Relaxed surfaces of ScHfSb (I4/mmm)

Miller indices refer to the conventional cell with roughly a = 4.1 Å, c = 15.8 Å. A slab's termination, or an adsorbate's site, needn't be the most stable one. Unless it was free, the lattice is the bulk crystal's, which may come from another functional.

A (001) slab (4 Hf, 4 Sb and 4 Sc atoms), relaxed in r2SCAN:
12
Lattice="4.1529 0 0 0 4.1529 0 0 0 28.37" pbc="T T F"
Sc 0 0 7.737
Sb 2.076 2.076 7.982
Hf 2.076 0 10.222
Hf 0 2.076 10.222
Sb 2.076 2.076 12.443
Sc 0 0 12.984
Sc 2.076 2.076 15.386
Sb 0 0 15.927
Hf 2.076 0 18.148
Hf 0 2.076 18.148
Sb 0 0 20.388
Sc 2.076 2.076 20.633
